Relaxed surfaces of PrNi3 (R-3m)

Miller indices refer to the conventional cell with roughly a = 5.0 Å, c = 24.7 Å. A slab's termination, or an adsorbate's site, needn't be the most stable one. Unless it was free, the lattice is the bulk crystal's, which may come from another functional.

A (0001) slab with C added as an adsorbate (1 C, 18 Ni and 6 Pr atoms, net moment 2.9 μB), relaxed in RPBE with the first 15 atoms held:
25
Lattice="5.1226 0 0 0 8.8725 0 0 0 23.9592" pbc="T T F"
Ni 0 8.847 6.845
Pr 2.561 1.448 7.088
Pr 0 5.934 7.154
Ni 0 1.492 8.726
Ni 1.281 3.715 8.73
Ni 3.842 3.715 8.73
Ni 2.561 5.91 8.757
Ni 1.285 8.112 8.758
Ni 3.837 8.112 8.758
Pr 2.561 1.479 10.73
Ni 0 2.944 10.704
Ni 2.561 4.425 10.72
Pr 0 5.915 10.73
Ni 2.561 7.405 10.739
Ni 0 0.014 10.756
Ni 0 1.478 12.744
Ni 1.279 3.718 12.716
Ni 3.844 3.718 12.716
Ni 2.561 5.865 12.771
Ni 1.248 8.149 12.8
Ni 3.874 8.149 12.8
C 2.561 7.357 13.853
Pr 2.561 1.483 14.413
Pr 0 5.907 14.405
Ni 0 2.993 14.633

A (0001) slab with C added as an adsorbate (1 C, 18 Ni and 6 Pr atoms, net moment 3.1 μB), relaxed in RPBE with the first 15 atoms held:
25
Lattice="5.1226 0 0 0 8.8725 0 0 0 23.9592" pbc="T T F"
Ni 0 8.847 6.845
Pr 2.561 1.448 7.088
Pr 0 5.934 7.154
Ni 0 1.492 8.726
Ni 1.281 3.715 8.73
Ni 3.842 3.715 8.73
Ni 2.561 5.91 8.757
Ni 1.285 8.112 8.758
Ni 3.837 8.112 8.758
Pr 2.561 1.479 10.73
Ni 0 2.944 10.704
Ni 2.561 4.425 10.72
Pr 0 5.915 10.73
Ni 2.561 7.405 10.739
Ni 0 0.014 10.756
Ni 0 1.449 12.737
Ni 1.264 8.12 12.734
Ni 3.859 8.12 12.734
Ni 1.263 3.666 12.765
Ni 3.859 3.666 12.765
Ni 2.561 6.027 12.78
C 2.561 4.515 13.772
Pr 2.561 1.456 14.406
Pr 0 5.804 14.395
Ni 0 2.852 14.704

A (0001) slab with O added as an adsorbate (18 Ni, 1 O and 6 Pr atoms, net moment 5.3 μB), relaxed in RPBE with the first 15 atoms held:
25
Lattice="5.1226 0 0 0 8.8725 0 0 0 23.9592" pbc="T T F"
Ni 0 8.847 6.845
Pr 2.561 1.448 7.088
Pr 0 5.934 7.154
Ni 0 1.492 8.726
Ni 1.281 3.715 8.73
Ni 3.842 3.715 8.73
Ni 2.561 5.91 8.757
Ni 1.285 8.112 8.758
Ni 3.837 8.112 8.758
Pr 2.561 1.479 10.73
Ni 0 2.944 10.704
Ni 2.561 4.425 10.72
Pr 0 5.915 10.73
Ni 2.561 7.405 10.739
Ni 0 0.014 10.756
Ni 1.276 8.114 12.591
Ni 5.092 1.44 12.749
Ni 1.292 3.718 12.746
Ni 3.829 3.715 12.716
Ni 2.585 5.923 12.667
Ni 3.851 8.101 12.692
Ni 5.094 2.976 14.571
Pr 0.396 6.388 14.624
Pr 2.226 0.809 14.719
O 1.381 7.958 15.795

A (0001) slab with O added as an adsorbate (18 Ni, 1 O and 6 Pr atoms, net moment 4.4 μB), relaxed in RPBE with the first 15 atoms held:
25
Lattice="5.1226 0 0 0 8.8725 0 0 0 23.9592" pbc="T T F"
Ni 0 8.847 6.845
Pr 2.561 1.448 7.088
Pr 0 5.934 7.154
Ni 0 1.492 8.726
Ni 1.281 3.715 8.73
Ni 3.842 3.715 8.73
Ni 2.561 5.91 8.757
Ni 1.285 8.112 8.758
Ni 3.837 8.112 8.758
Pr 2.561 1.479 10.73
Ni 0 2.944 10.704
Ni 2.561 4.425 10.72
Pr 0 5.915 10.73
Ni 2.561 7.405 10.739
Ni 0 0.014 10.756
Ni 1.263 3.721 12.593
Ni 5.093 1.458 12.719
Ni 3.808 3.719 12.669
Ni 2.642 5.928 12.69
Ni 3.874 8.117 12.726
Ni 1.323 8.166 12.724
Ni 5.032 2.982 14.553
Pr 0.557 5.655 14.564
Pr 2.442 2.004 14.676
O 1.202 3.726 15.73

A (0001) slab with O added as an adsorbate (18 Ni, 1 O and 6 Pr atoms, net moment 4.6 μB), relaxed in RPBE with the first 15 atoms held:
25
Lattice="5.1226 0 0 0 8.8725 0 0 0 23.9592" pbc="T T F"
Ni 0 8.847 6.845
Pr 2.561 1.448 7.088
Pr 0 5.934 7.154
Ni 0 1.492 8.726
Ni 1.281 3.715 8.73
Ni 3.842 3.715 8.73
Ni 2.561 5.91 8.757
Ni 1.285 8.112 8.758
Ni 3.837 8.112 8.758
Pr 2.561 1.479 10.73
Ni 0 2.944 10.704
Ni 2.561 4.425 10.72
Pr 0 5.915 10.73
Ni 2.561 7.405 10.739
Ni 0 0.014 10.756
Ni 1.292 3.705 12.687
Ni 3.83 3.705 12.687
Ni 2.561 5.936 12.688
Ni 1.301 8.18 12.715
Ni 3.821 8.18 12.715
Ni 0 1.474 12.753
Pr 2.561 1.557 14.382
Pr 0 5.93 14.493
Ni 0 3.017 14.643
O 0 4.256 15.921

A (0001) slab (18 Ni and 6 Pr atoms, net moment 4.6 μB), relaxed in RPBE with the first 15 atoms held:
24
Lattice="5.1226 0 0 0 8.8725 0 0 0 23.9592" pbc="T T F"
Ni 0 8.847 6.845
Pr 2.561 1.448 7.088
Pr 0 5.934 7.154
Ni 0 1.492 8.726
Ni 1.281 3.715 8.73
Ni 3.842 3.715 8.73
Ni 2.561 5.91 8.757
Ni 1.285 8.112 8.758
Ni 3.837 8.112 8.758
Pr 2.561 1.479 10.73
Ni 0 2.944 10.704
Ni 2.561 4.425 10.72
Pr 0 5.915 10.73
Ni 2.561 7.405 10.739
Ni 0 0.014 10.756
Ni 0 1.466 12.736
Ni 1.286 3.718 12.701
Ni 3.837 3.719 12.702
Ni 2.563 5.919 12.7
Ni 1.282 8.114 12.728
Ni 3.842 8.114 12.729
Pr 0.008 5.898 14.305
Pr 2.559 1.503 14.371
Ni 5.121 2.988 14.617
